Relaxed point defects in ZrPd2Zn (Pmmn)

Each is one defect in a periodic cell, named by the atoms that it adds and removes. Nearby atoms may have rearranged, and its site needn't be the most stable one. Unless it was free, the lattice is the bulk crystal's, which may come from another functional.

One Zn vacancy (Pd32Zn15Zr16), relaxed in r2SCAN:
63
Lattice="9.3925 -5.7183 0 18.7849 0 0 -9.3925 11.4365 9.5722" pbc="T T T"
Zr 19.959 -4.433 0.789
Zr 15.263 -4.289 0.814
Zr 24.655 -4.289 0.814
Zr 10.567 -4.145 0.789
Zn 19.959 -1.43 0.945
Zn 5.87 -1.43 0.981
Zn 15.263 -1.43 0.981
Pd 17.626 -2.874 1.505
Pd 22.292 -2.874 1.505
Pd 3.507 0.015 1.505
Pd 17.626 0.015 1.505
Pd 8.2 -2.861 1.55
Pd 12.933 -2.861 1.55
Pd 8.2 0.002 1.55
Pd 12.933 0.002 1.55
Pd 10.567 -0.04 3.226
Pd 19.959 0.012 3.213
Pd 10.567 2.847 3.213
Pd 1.174 2.899 3.226
Pd 5.854 -0.011 3.274
Pd 15.279 -0.011 3.274
Pd 5.887 2.87 3.274
Pd 15.246 2.87 3.274
Zn 3.538 1.43 3.801
Zn 8.203 1.43 3.801
Zn 12.93 1.43 3.801
Zn 17.595 1.43 3.801
Zr -1.162 4.289 4.008
Zr 3.51 4.289 4.008
Zr 8.23 4.289 3.962
Zr 12.903 4.289 3.962
Zr 10.567 1.405 5.522
Zr 19.959 1.454 5.522
Zr 5.87 1.43 5.619
Zr 15.263 1.43 5.619
Zn 10.567 4.289 5.699
Zn 1.174 4.289 5.841
Zn 5.875 4.289 5.774
Zn 15.258 4.289 5.774
Pd 3.526 2.838 6.33
Pd 17.607 2.838 6.33
Pd 8.218 2.867 6.303
Pd 12.915 2.867 6.303
Pd -1.178 5.739 6.33
Pd 3.526 5.739 6.33
Pd 8.218 5.711 6.303
Pd 12.915 5.711 6.303
Pd 10.567 5.729 7.958
Pd 1.174 8.567 7.958
Pd 1.174 5.736 8.066
Pd 5.902 5.696 8.068
Pd 15.231 5.696 8.068
Pd -3.49 8.6 8.068
Pd 5.839 8.6 8.068
Pd 10.567 8.56 8.066
Zn 8.214 7.138 8.599
Zn 12.919 7.138 8.599
Zn -1.178 7.158 8.599
Zn 3.526 7.158 8.599
Zr -5.87 10.007 8.761
Zr -1.059 10.007 8.835
Zr 3.407 10.007 8.835
Zr 8.218 10.007 8.761
